Relaxed structures: R-3c LaAlO3(11-20) on P-4m2 CdZnTe2(100) [zincblende (110)]

2 cells of LaAlO3(11-20) on 3 of CdZnTe2(100), with [2-201] along [011]; the film is strained by +3.3% and +1.7% in the plane and −1.1% along its normal. The learned potential PET-MAD placed the film on the substrate, for up to three pairs of terminations. DFT then relaxed up to 6 Å on each side of the interface, with the rest of the substrate held and the rest of the film rigid, and the same atoms of each slab alone.

The interface (28 Al, 15 Cd, 28 La, 84 O, 30 Te and 15 Zn atoms), relaxed in r2SCAN+rVV10:
200
Lattice="4.4305 6.3806 0 -8.861 6.3806 0 0 0 53.76" pbc="T T F"
Te -2.219 4.465 7.052
Te 2.211 4.465 7.052
Te -2.219 10.846 7.052
Cd -4.434 5.92 7.771
Cd -0.004 5.92 7.771
Cd -4.434 12.3 7.771
Te -0.003 1.747 9.417
Zn -2.218 3.23 9.358
Zn 2.213 3.23 9.358
Te -4.434 8.128 9.417
Te -0.003 8.128 9.417
Zn -2.218 9.61 9.358
Cd 0 0 11.621
Te -2.215 4.653 11.621
Te 2.215 4.653 11.621
Cd -4.43 6.381 11.621
Cd 0 6.381 11.621
Te -2.215 11.034 11.621
Te 0 1.727 13.837
Zn -2.215 3.19 13.837
Zn 2.215 3.19 13.837
Te -4.431 8.108 13.837
Te 0 8.108 13.837
Zn -2.215 9.571 13.837
Cd 0 0 16.052
Te -2.215 4.653 16.052
Te 2.215 4.653 16.052
Cd -4.43 6.381 16.052
Cd 0 6.381 16.052
Te -2.215 11.034 16.052
Te 0 1.727 18.267
Zn -2.215 3.19 18.267
Zn 2.215 3.19 18.267
Te -4.431 8.108 18.267
Te 0 8.108 18.267
Zn -2.215 9.571 18.267
Cd 0 0 20.482
Te -2.215 4.653 20.482
Te 2.215 4.653 20.482
Cd -4.43 6.381 20.482
Cd 0 6.381 20.482
Te -2.215 11.034 20.482
Te -4.405 8.115 22.635
Te 0.048 1.718 22.746
Zn -2.2 3.155 22.686
Te -0.041 8.155 22.65
Zn -6.607 9.556 22.675
Zn -2.239 9.645 22.752
Te 2.299 4.858 24.711
Cd -0.059 6.276 24.687
Cd -4.567 6.327 24.768
Te -2.308 4.635 24.888
Cd -8.67 6.453 25.045
Te -2.195 10.902 25.091
Te -4.758 8.332 26.703
Zn -2.265 3.045 26.961
Zn -2.241 8.819 26.964
Zn 2.149 3.817 27.093
Te 0.117 7.647 27.11
Te 0.148 1.919 27.218
O 2.098 5.008 28.661
O -2.167 3.562 28.842
O -2.409 8.698 28.925
O -6.44 6.52 29.005
La -0.066 4.413 29.785
La 2.234 7.543 29.802
La -4.488 7.587 29.82
O -2.28 6.046 29.877
Al -7.663 7.491 29.936
La -2.252 10.853 29.929
Al -3.245 4.362 30.048
Al -1.256 7.726 29.969
O -6.62 9.107 29.988
Al -5.705 10.798 30.016
O -4.548 12.375 30.018
O -0.042 9.274 30.087
O -0.176 2.178 30.901
O 0.086 6.677 30.864
O -4.559 5.368 30.991
O -4.356 9.893 30.967
O 2.204 5.08 31.382
O -2.328 3.788 31.466
O -6.883 6.911 31.52
O -2.14 8.25 31.481
O 2.173 7.599 32.374
Al -1.159 2.817 32.519
La -2.268 6.034 32.545
Al 1.062 6.014 32.511
La -6.708 9.172 32.536
Al -3.359 9.198 32.544
O -2.241 10.78 32.471
O -0.048 4.423 32.608
Al -5.604 6.016 32.562
O -4.505 7.621 32.622
La -0.04 9.213 32.557
La -4.497 12.379 32.554
O 0.026 1.861 33.685
O -4.392 5.069 33.709
O -0.117 6.968 33.679
O -4.552 10.154 33.702
O -2.181 3.425 34.026
O 2.095 5.388 34
O -2.355 8.557 34.035
O -6.604 6.633 34.052
O -2.262 6.007 35.038
O -6.692 9.197 35.038
Al -3.371 4.413 35.185
La -0.048 4.414 35.199
Al -7.801 7.603 35.185
La -4.479 7.605 35.199
Al -1.156 7.603 35.186
La 2.167 7.603 35.173
Al -5.586 10.793 35.186
La -2.263 10.794 35.173
O -0.049 9.199 35.332
O -4.479 12.389 35.332
O -0.077 2.182 36.397
O -4.508 5.372 36.397
O -0.017 6.646 36.398
O -4.447 9.836 36.398
O -2.294 3.776 36.619
O 2.198 5.05 36.619
O -6.724 6.966 36.619
O -2.233 8.24 36.619
O 2.169 7.602 37.683
O -2.262 10.792 37.683
Al -1.155 2.818 37.831
Al -5.586 6.008 37.831
La -2.263 6.008 37.818
Al 1.06 6.008 37.831
La -6.694 9.198 37.818
Al -3.371 9.198 37.831
La -0.048 9.2 37.845
La -4.479 12.39 37.845
O -0.049 4.413 37.977
O -4.479 7.604 37.977
O -0.017 1.861 39.043
O -4.447 5.051 39.043
O -0.077 6.967 39.042
O -4.508 10.158 39.042
O -2.233 3.455 39.264
O 2.137 5.371 39.264
O -6.663 6.645 39.264
O -2.293 8.561 39.264
O -2.262 6.007 40.328
O -6.692 9.197 40.328
Al -3.371 4.413 40.476
La -0.048 4.414 40.49
Al -7.801 7.603 40.476
La -4.479 7.605 40.49
Al -1.156 7.603 40.476
La 2.167 7.603 40.463
Al -5.586 10.793 40.476
La -2.263 10.794 40.463
O -0.049 9.199 40.622
O -4.479 12.389 40.622
O -0.141 2.199 41.614
O -4.572 5.389 41.614
O 0.047 6.628 41.614
O -4.383 9.818 41.614
O -2.342 3.77 41.961
O 2.248 5.053 41.963
O -6.772 6.961 41.961
O -2.183 8.243 41.963
O 2.17 7.599 43.049
O -2.261 10.789 43.049
Al -1.149 2.826 43.12
Al -5.58 6.017 43.12
La -2.262 6.009 43.112
Al 1.055 5.998 43.119
La -6.692 9.199 43.112
Al -3.376 9.188 43.119
La -0.046 9.201 43.115
La -4.476 12.391 43.115
O -0.048 4.413 43.223
O -4.478 7.603 43.223
O 0.068 1.881 44.149
O -4.363 5.071 44.149
O -0.16 6.944 44.15
O -4.59 10.134 44.15
O -2.174 3.507 44.73
O 2.079 5.313 44.737
O -6.604 6.697 44.73
O -2.351 8.503 44.737
Al 0.878 1.339 45.661
Al -3.552 4.529 45.661
O -2.259 6 45.692
Al -0.97 7.49 45.662
O -6.689 9.19 45.692
Al -5.4 10.68 45.662
La -0.051 4.419 45.821
La -4.482 7.609 45.821
La 2.17 7.606 45.842
O -0.046 9.199 45.794
La -2.261 10.796 45.842
O -4.476 12.389 45.794
O -0.306 2.22 46.73
O -4.737 5.41 46.73
O 0.209 6.61 46.735
O -4.221 9.8 46.735

The strained slab of R-3c LaAlO3(11-20) alone (28 Al, 28 La and 84 O atoms), relaxed in r2SCAN+rVV10:
140
Lattice="4.4305 6.3806 0 -8.861 6.3806 0 0 0 32" pbc="T T F"
O -2.007 3.427 7.092
O 1.918 5.41 7.092
O -6.437 6.617 7.092
O -2.512 8.6 7.092
La -0.043 4.42 7.977
O -2.257 6.013 8.03
La -4.474 7.61 7.977
La 2.172 7.61 7.991
O -6.688 9.203 8.03
La -2.259 10.8 7.991
O -0.045 9.205 8.129
O -4.475 12.395 8.129
Al -3.181 4.303 8.161
Al 3.094 4.535 8.161
Al -7.612 7.493 8.161
Al -1.337 7.725 8.161
O -0.134 2.132 9.082
O -4.565 5.322 9.082
O 0.049 6.707 9.082
O -4.382 9.898 9.082
O -2.377 3.761 9.674
O 2.288 5.074 9.673
O -6.808 6.952 9.674
O -2.142 8.265 9.673
O 2.173 7.608 10.588
O -2.257 10.798 10.588
Al -1.159 2.814 10.704
Al -5.589 6.004 10.704
La -2.26 6.014 10.712
Al 1.071 6.024 10.704
La -6.69 9.205 10.712
Al -3.36 9.214 10.704
La -0.045 9.205 10.711
La -4.475 12.395 10.711
O -0.045 4.42 10.765
O -4.476 7.61 10.765
O 0.039 1.869 11.857
O -4.392 5.059 11.857
O -0.126 6.971 11.858
O -4.556 10.161 11.858
O -2.164 3.441 12.21
O 2.074 5.395 12.21
O -6.594 6.631 12.21
O -2.356 8.585 12.21
O -2.258 6.013 13.206
O -6.689 9.203 13.206
La 2.171 7.609 13.342
La -2.26 10.8 13.342
Al -3.367 4.419 13.354
La -0.045 4.42 13.368
Al -7.798 7.609 13.354
La -4.476 7.611 13.368
Al -1.152 7.609 13.354
Al -5.582 10.8 13.354
O -0.045 9.205 13.5
O -4.476 12.395 13.5
O -0.073 2.188 14.566
O -4.504 5.378 14.566
O -0.013 6.652 14.566
O -4.444 9.843 14.566
O -2.29 3.782 14.788
O 2.201 5.056 14.787
O -6.721 6.972 14.788
O -2.229 8.246 14.787
O 2.172 7.608 15.851
O -2.258 10.799 15.851
Al -1.152 2.824 16
Al -5.582 6.014 16
La -2.26 6.014 15.987
Al 1.063 6.014 15.999
La -6.69 9.205 15.987
Al -3.367 9.205 15.999
La -0.045 9.206 16.013
La -4.475 12.396 16.013
O -0.045 4.42 16.146
O -4.476 7.61 16.146
O -0.013 1.867 17.211
O -4.444 5.057 17.211
O -0.073 6.973 17.211
O -4.504 10.164 17.211
O -2.229 3.461 17.432
O 2.14 5.377 17.433
O -6.66 6.651 17.432
O -2.29 8.568 17.433
O -2.258 6.013 18.497
O -6.689 9.203 18.497
Al -3.367 4.419 18.644
Al -7.798 7.609 18.644
Al -1.152 7.609 18.645
La 2.171 7.609 18.632
Al -5.582 10.8 18.645
La -2.26 10.8 18.632
La -0.045 4.42 18.658
La -4.476 7.611 18.658
O -0.045 9.205 18.791
O -4.476 12.395 18.791
O -0.138 2.205 19.783
O -4.568 5.396 19.783
O 0.051 6.634 19.782
O -4.38 9.825 19.782
O -2.338 3.777 20.129
O 2.251 5.059 20.132
O -6.769 6.967 20.129
O -2.179 8.249 20.132
O 2.173 7.605 21.217
O -2.257 10.796 21.217
Al -1.146 2.833 21.288
Al -5.577 6.023 21.288
La -2.258 6.015 21.28
Al 1.058 6.004 21.288
La -6.689 9.205 21.28
Al -3.372 9.194 21.288
La -0.042 9.207 21.284
La -4.473 12.398 21.284
O -0.044 4.419 21.392
O -4.475 7.609 21.392
O 0.071 1.887 22.317
O -4.359 5.077 22.317
O -0.156 6.95 22.319
O -4.587 10.141 22.319
O -2.17 3.513 22.899
O 2.083 5.319 22.906
O -6.601 6.704 22.899
O -2.348 8.509 22.906
Al 0.882 1.345 23.83
Al -3.549 4.535 23.83
Al -0.966 7.496 23.83
Al -5.397 10.686 23.83
O -2.255 6.006 23.86
O -6.686 9.197 23.86
La -0.048 4.425 23.989
La -4.478 7.615 23.989
La 2.173 7.612 24.01
O -0.042 9.205 23.962
La -2.257 10.802 24.01
O -4.473 12.395 23.962
O -0.303 2.226 24.899
O -4.733 5.417 24.899
O 0.213 6.616 24.904
O -4.218 9.806 24.904

The interface (28 Al, 15 Cd, 28 La, 84 O, 30 Te and 15 Zn atoms), relaxed in r2SCAN+rVV10:
200
Lattice="4.4305 6.3806 0 -8.861 6.3806 0 0 0 53.76" pbc="T T F"
Te -0.002 1.645 6.923
Te -4.432 8.025 6.923
Te -0.002 8.025 6.923
Zn -2.219 2.778 7.711
Zn -6.649 9.159 7.711
Zn -2.218 9.159 7.711
Cd 0.002 0.088 9.267
Cd -4.429 6.468 9.267
Cd 0.001 6.468 9.267
Te -2.216 4.718 9.436
Te 2.215 4.718 9.436
Te -2.216 11.098 9.436
Te 0 1.727 11.591
Zn -2.215 3.19 11.591
Zn 2.215 3.19 11.591
Te -4.431 8.108 11.591
Te 0 8.108 11.591
Zn -2.215 9.571 11.591
Cd 0 0 13.806
Te -2.215 4.653 13.806
Te 2.215 4.653 13.806
Cd -4.43 6.381 13.806
Cd 0 6.381 13.806
Te -2.215 11.034 13.806
Te 0 1.727 16.022
Zn -2.215 3.19 16.022
Zn 2.215 3.19 16.022
Te -4.431 8.108 16.022
Te 0 8.108 16.022
Zn -2.215 9.571 16.022
Cd 0 0 18.237
Te -2.215 4.653 18.237
Te 2.215 4.653 18.237
Cd -4.43 6.381 18.237
Cd 0 6.381 18.237
Te -2.215 11.034 18.237
Te 0 1.727 20.452
Zn -2.215 3.19 20.452
Zn 2.215 3.19 20.452
Te -4.431 8.108 20.452
Te 0 8.108 20.452
Zn -2.215 9.571 20.452
Te -2.253 4.702 22.636
Te -2.203 11.063 22.567
Te 2.259 4.672 22.697
Cd -8.829 6.397 22.673
Cd 0.013 6.368 22.667
Cd -4.459 6.463 22.73
Zn -2.198 3.136 24.748
Zn -2.347 9.569 24.7
Te 0.086 1.86 24.779
Te -0.078 8.165 24.846
Zn -6.538 9.684 24.986
Te -4.435 8.039 25.056
Te -2.506 11.237 26.677
Cd -4.383 5.77 26.804
Cd -0.105 6.266 26.828
Te -2.103 4.277 27.11
Cd -0.07 0.45 27.155
Te 2.295 4.846 27.181
O -0.155 1.913 28.878
O 0.1 6.709 29
O -4.649 5.492 29.054
O -4.229 9.693 29.118
La 0.007 4.34 29.876
La 2.152 7.591 29.924
La -2.267 10.754 29.903
La -4.47 7.628 30.046
O -0.067 9.219 29.998
O -4.418 12.299 30.028
Al -3.491 4.522 30.085
Al -5.439 10.653 30.067
O -2.248 6.048 30.169
Al -1.017 7.522 30.162
Al -7.924 7.615 30.156
O -6.736 9.152 30.158
O -2.128 3.473 30.979
O 2.052 5.338 31.001
O -6.588 6.66 31.087
O -2.344 8.53 31.099
O 0.014 1.851 31.556
O -4.342 5.048 31.611
O -0.126 6.96 31.605
O -4.644 10.109 31.641
O -0.036 4.39 32.498
Al -1.145 2.809 32.637
Al 1.055 5.984 32.639
O -4.466 7.581 32.583
Al -5.575 5.988 32.663
La -2.249 5.999 32.669
O 2.167 7.594 32.721
La -6.706 9.177 32.677
Al -3.38 9.189 32.677
La -0.053 9.206 32.663
O -2.273 10.784 32.748
La -4.481 12.346 32.659
O -2.332 3.761 33.798
O 2.248 5.037 33.803
O -6.769 6.945 33.823
O -2.177 8.234 33.827
O -0.127 2.185 34.139
O -4.567 5.357 34.159
O 0.042 6.596 34.153
O -4.383 9.806 34.172
O -0.043 9.18 35.158
O -4.474 12.37 35.158
Al -3.368 4.396 35.307
La -0.045 4.396 35.294
Al -7.798 7.586 35.307
La -4.475 7.586 35.294
Al -1.152 7.586 35.306
La 2.17 7.587 35.32
Al -5.583 10.776 35.306
La -2.26 10.778 35.32
O -2.261 5.991 35.453
O -6.691 9.181 35.453
O -2.229 3.438 36.518
O 2.142 5.355 36.518
O -6.66 6.629 36.518
O -2.289 8.545 36.518
O -0.014 1.842 36.739
O -4.445 5.032 36.739
O -0.075 6.949 36.74
O -4.506 10.139 36.74
O -0.043 4.394 37.804
O -4.474 7.585 37.804
La -0.045 9.181 37.939
La -4.475 12.371 37.939
Al -1.152 2.8 37.951
Al -5.583 5.991 37.951
La -2.26 5.992 37.965
Al 1.063 5.991 37.952
La -6.691 9.182 37.965
Al -3.368 9.181 37.952
O 2.17 7.586 38.098
O -2.261 10.777 38.098
O -2.289 3.76 39.163
O 2.202 5.034 39.163
O -6.72 6.95 39.163
O -2.229 8.224 39.163
O -0.075 2.163 39.385
O -4.506 5.354 39.385
O -0.014 6.628 39.385
O -4.445 9.818 39.385
O -0.043 9.18 40.449
O -4.474 12.37 40.449
Al -3.368 4.396 40.597
La -0.045 4.396 40.584
Al -7.798 7.586 40.597
La -4.475 7.586 40.584
Al -1.152 7.586 40.596
La 2.17 7.587 40.611
Al -5.583 10.776 40.596
La -2.26 10.778 40.611
O -2.261 5.991 40.743
O -6.691 9.181 40.743
O -2.165 3.42 41.735
O 2.077 5.372 41.735
O -6.595 6.611 41.735
O -2.353 8.562 41.735
O 0.035 1.845 42.084
O -4.395 5.035 42.084
O -0.123 6.944 42.081
O -4.554 10.134 42.081
Al -1.157 2.79 43.24
O -0.042 4.391 43.169
Al -5.588 5.98 43.24
La -2.258 5.993 43.236
Al 1.069 5.999 43.241
O -4.473 7.582 43.169
La -6.688 9.184 43.236
Al -3.361 9.19 43.241
La -0.043 9.182 43.232
La -4.474 12.372 43.232
O 2.171 7.586 43.344
O -2.26 10.776 43.344
O -2.372 3.736 44.271
O 2.286 5.053 44.269
O -6.802 6.927 44.271
O -2.144 8.244 44.269
O -0.133 2.105 44.858
O -4.564 5.295 44.858
O 0.045 6.68 44.851
O -4.386 9.87 44.851
Al -3.182 4.282 45.782
Al 3.097 4.512 45.782
Al -7.612 7.472 45.782
Al -1.334 7.702 45.782
O -0.04 9.173 45.812
O -4.471 12.363 45.812
O -2.258 5.991 45.915
La 2.167 7.592 45.941
O -6.688 9.182 45.915
La -2.263 10.782 45.941
La -0.042 4.398 45.962
La -4.473 7.588 45.962
O -2.003 3.402 46.856
O 1.912 5.393 46.851
O -6.433 6.593 46.856
O -2.518 8.583 46.851

The interface (28 Al, 15 Cd, 28 La, 84 O, 30 Te and 15 Zn atoms), relaxed in r2SCAN+rVV10:
200
Lattice="4.4305 6.3806 0 -8.861 6.3806 0 0 0 53.76" pbc="T T F"
Te -2.219 4.465 7.017
Te 2.211 4.465 7.017
Te -2.219 10.846 7.017
Cd -4.434 5.92 7.736
Cd -0.004 5.92 7.736
Cd -4.434 12.3 7.736
Zn -2.218 3.23 9.322
Zn 2.213 3.23 9.322
Zn -2.218 9.61 9.322
Te -0.003 1.747 9.382
Te -4.434 8.128 9.382
Te -0.003 8.128 9.382
Cd 0 0 11.586
Te -2.215 4.653 11.586
Te 2.215 4.653 11.586
Cd -4.43 6.381 11.586
Cd 0 6.381 11.586
Te -2.215 11.034 11.586
Te 0 1.727 13.801
Zn -2.215 3.19 13.801
Zn 2.215 3.19 13.801
Te -4.431 8.108 13.801
Te 0 8.108 13.801
Zn -2.215 9.571 13.801
Cd 0 0 16.016
Te -2.215 4.653 16.016
Te 2.215 4.653 16.016
Cd -4.43 6.381 16.016
Cd 0 6.381 16.016
Te -2.215 11.034 16.016
Te 0 1.727 18.232
Zn -2.215 3.19 18.232
Zn 2.215 3.19 18.232
Te -4.431 8.108 18.232
Te 0 8.108 18.232
Zn -2.215 9.571 18.232
Cd 0 0 20.447
Te -2.215 4.653 20.447
Te 2.215 4.653 20.447
Cd -4.43 6.381 20.447
Cd 0 6.381 20.447
Te -2.215 11.034 20.447
Zn -2.194 3.156 22.65
Te -4.403 8.122 22.598
Te -0.036 8.155 22.625
Zn -6.605 9.567 22.644
Te 0.055 1.722 22.719
Zn -2.235 9.646 22.716
Te 2.308 4.883 24.673
Cd -4.56 6.347 24.742
Cd -0.052 6.3 24.691
Te -2.3 4.653 24.844
Cd -8.663 6.478 25.039
Te -2.191 10.921 25.051
Te -4.752 8.341 26.678
Zn -2.254 3.1 26.937
Zn -2.243 8.879 26.929
Zn 2.162 3.836 27.047
Te 0.122 7.683 27.116
Te 0.159 1.958 27.209
O 2.096 5.01 28.613
O -2.128 3.676 28.79
O -2.437 8.776 28.888
O -6.381 6.583 28.978
La -0.035 4.505 29.795
La 2.267 7.649 29.805
La -4.465 7.667 29.828
O -2.239 6.112 29.946
Al -7.648 7.525 29.898
Al -1.226 7.859 29.929
La -2.224 10.93 29.93
O -4.528 12.449 29.907
Al -3.236 4.419 30.009
O -0.077 9.419 29.967
Al -5.675 10.909 29.979
O -6.58 9.17 30.052
O -0.159 2.174 30.939
O 0.127 6.9 30.909
O -4.34 10.074 31.038
O -4.524 5.4 31.053
O 2.225 5.287 31.274
O -2.355 3.704 31.369
O -2.113 8.413 31.41
O -6.899 6.883 31.452
O -0.06 4.532 32.373
Al -1.148 2.941 32.513
La -2.255 6.114 32.524
Al 1.088 6.062 32.5
O -4.508 7.725 32.451
La -6.677 9.239 32.526
Al -3.335 9.242 32.54
La -0.024 9.285 32.534
La -4.482 12.45 32.534
Al -5.592 6.139 32.555
O 2.211 7.667 32.587
O -2.205 10.851 32.625
O 0.037 2.18 33.807
O 2.109 5.196 33.845
O -4.395 5.371 33.836
O -0.079 6.845 33.803
O -4.5 10.041 33.836
O -2.165 3.774 33.881
O -6.596 6.967 33.911
O -2.336 8.385 33.893
O -0.031 9.287 35.029
O -4.461 12.477 35.029
Al -3.355 4.503 35.177
La -0.032 4.503 35.164
Al -7.785 7.693 35.177
La -4.463 7.693 35.164
Al -1.14 7.693 35.177
La 2.183 7.694 35.191
Al -5.57 10.883 35.177
La -2.248 10.885 35.191
O -2.248 6.098 35.323
O -6.679 9.289 35.323
O -2.216 3.545 36.389
O 2.154 5.462 36.389
O -6.647 6.736 36.389
O -2.276 8.652 36.389
O -0.001 1.949 36.61
O -4.432 5.139 36.61
O -0.062 7.056 36.61
O -4.493 10.246 36.61
O -0.031 4.502 37.674
O -4.461 7.692 37.674
Al -1.14 2.908 37.822
Al -5.57 6.098 37.822
La -2.248 6.099 37.836
Al 1.076 6.098 37.822
La -6.678 9.29 37.836
Al -3.355 9.288 37.822
La -0.032 9.288 37.809
La -4.463 12.479 37.809
O 2.182 7.693 37.968
O -2.248 10.884 37.968
O -2.276 3.867 39.034
O 2.214 5.141 39.034
O -6.707 7.057 39.034
O -2.216 8.331 39.034
O -0.062 2.27 39.255
O -4.493 5.461 39.255
O -0.002 6.735 39.255
O -4.432 9.925 39.255
O -0.031 9.287 40.319
O -4.461 12.477 40.319
Al -3.355 4.503 40.467
La -0.032 4.503 40.455
Al -7.785 7.693 40.467
La -4.463 7.693 40.455
Al -1.14 7.693 40.467
La 2.183 7.694 40.481
Al -5.57 10.883 40.467
La -2.248 10.885 40.481
O -2.248 6.098 40.613
O -6.679 9.289 40.613
O -0.141 2.028 41.734
O -4.571 5.218 41.734
O 0.077 6.97 41.733
O -4.354 10.16 41.733
O -2.319 3.652 41.83
O 2.261 5.352 41.832
O -6.75 6.842 41.83
O -2.17 8.542 41.832
O -0.027 4.497 43.013
O -4.457 7.688 43.013
Al -1.122 2.882 43.114
Al -5.553 6.073 43.114
La -2.246 6.104 43.11
Al 1.062 6.12 43.114
La -6.677 9.294 43.11
Al -3.368 9.31 43.114
La -0.03 9.292 43.113
La -4.461 12.482 43.113
O 2.183 7.693 43.242
O -2.247 10.883 43.242
O 0.125 2.084 44.208
O -4.306 5.274 44.208
O -0.186 6.909 44.21
O -4.617 10.1 44.21
O -2.13 3.695 44.684
O 2.076 5.306 44.677
O -6.561 6.886 44.684
O -2.355 8.497 44.677
Al 0.91 1.47 45.689
Al -3.52 4.66 45.689
Al -0.963 7.535 45.689
O -0.028 9.283 45.715
Al -5.394 10.725 45.689
O -4.459 12.473 45.715
La -0.028 4.506 45.842
O -2.245 6.098 45.833
La -4.459 7.697 45.842
La 2.19 7.694 45.813
O -6.675 9.289 45.833
La -2.24 10.885 45.813
O -0.324 2.295 46.757
O -4.755 5.486 46.757
O 0.268 6.705 46.759
O -4.163 9.896 46.759

The strained slab of R-3c LaAlO3(11-20) alone (28 Al, 28 La and 84 O atoms), relaxed in r2SCAN+rVV10:
140
Lattice="4.4305 6.3806 0 -8.861 6.3806 0 0 0 32" pbc="T T F"
O -1.951 3.544 7.059
O 1.902 5.509 7.059
O -6.381 6.734 7.059
O -2.529 8.699 7.059
La -0.024 4.528 7.991
La -4.454 7.718 7.991
La 2.191 7.719 7.969
O -0.025 9.314 7.985
La -2.24 10.909 7.969
O -4.456 12.504 7.985
Al -3.175 4.367 8.125
Al 3.127 4.689 8.125
O -2.24 6.121 8.1
Al -7.606 7.557 8.125
Al -1.304 7.879 8.125
O -6.671 9.312 8.1
O -0.138 2.146 9.126
O -4.568 5.336 9.126
O 0.088 6.908 9.123
O -4.342 10.099 9.123
O -2.401 3.753 9.606
O 2.35 5.3 9.606
O -6.831 6.943 9.606
O -2.081 8.49 9.606
O -0.026 4.528 10.561
O -4.456 7.718 10.561
Al -1.151 2.961 10.702
La -2.241 6.124 10.701
Al 1.1 6.095 10.702
Al -5.581 6.151 10.702
La -6.671 9.314 10.701
Al -3.331 9.285 10.702
La -0.026 9.316 10.711
La -4.456 12.506 10.711
O 2.191 7.717 10.793
O -2.24 10.907 10.793
O 0.047 2.187 11.979
O -4.383 5.377 11.979
O -0.099 6.868 11.979
O -4.53 10.058 11.979
O -2.135 3.812 12.08
O 2.082 5.243 12.08
O -6.565 7.002 12.08
O -2.348 8.433 12.08
O -0.025 9.312 13.207
O -4.456 12.503 13.207
La -0.027 4.528 13.342
La -4.457 7.718 13.342
Al -3.349 4.528 13.355
Al -7.78 7.718 13.355
Al -1.134 7.718 13.354
La 2.188 7.72 13.368
Al -5.565 10.909 13.354
La -2.242 10.91 13.368
O -2.243 6.124 13.501
O -6.673 9.314 13.501
O -2.211 3.571 14.566
O 2.16 5.487 14.566
O -6.641 6.761 14.566
O -2.271 8.678 14.566
O 0.004 1.975 14.788
O -4.427 5.165 14.788
O -0.057 7.081 14.788
O -4.487 10.272 14.788
O -0.025 4.527 15.852
O -4.456 7.717 15.852
Al -1.134 2.933 15.999
Al -5.565 6.123 15.999
La -2.242 6.125 16.014
Al 1.081 6.123 16
La -6.673 9.315 16.014
Al -3.349 9.313 16
La -0.027 9.314 15.987
La -4.457 12.504 15.987
O 2.188 7.719 16.146
O -2.243 10.909 16.146
O -2.271 3.892 17.211
O 2.22 5.166 17.212
O -6.701 7.082 17.211
O -2.211 8.357 17.212
O -0.057 2.296 17.433
O -4.487 5.486 17.433
O 0.004 6.76 17.433
O -4.427 9.95 17.433
O -0.025 9.312 18.497
O -4.456 12.503 18.497
Al -3.349 4.528 18.645
La -0.027 4.528 18.632
Al -7.78 7.718 18.645
La -4.457 7.718 18.632
Al -1.134 7.718 18.645
Al -5.565 10.909 18.645
La 2.188 7.72 18.659
La -2.242 10.91 18.659
O -2.243 6.124 18.791
O -6.673 9.314 18.791
O -0.135 2.054 19.911
O -4.566 5.244 19.911
O 0.082 6.995 19.91
O -4.348 10.186 19.91
O -2.314 3.677 20.008
O 2.266 5.377 20.01
O -6.744 6.868 20.008
O -2.164 8.568 20.01
O -0.021 4.523 21.191
O -4.452 7.713 21.191
Al -1.117 2.908 21.291
Al -5.547 6.098 21.291
La -2.241 6.13 21.287
Al 1.068 6.145 21.291
La -6.671 9.32 21.287
Al -3.363 9.336 21.291
La -0.025 9.317 21.291
La -4.455 12.507 21.291
O 2.189 7.718 21.419
O -2.242 10.909 21.419
O 0.13 2.109 22.386
O -4.3 5.3 22.386
O -0.181 6.935 22.387
O -4.611 10.125 22.387
O -2.125 3.721 22.861
O 2.081 5.332 22.855
O -6.555 6.911 22.861
O -2.349 8.522 22.855
Al 0.916 1.496 23.867
Al -3.515 4.686 23.867
Al -0.958 7.56 23.867
O -0.023 9.308 23.892
Al -5.388 10.75 23.867
O -4.453 12.498 23.892
La -0.023 4.532 24.02
O -2.24 6.124 24.011
La -4.454 7.722 24.02
La 2.196 7.72 23.991
O -6.67 9.314 24.011
La -2.235 10.91 23.991
O -0.319 2.321 24.935
O -4.749 5.511 24.935
O 0.273 6.731 24.937
O -4.157 9.921 24.937
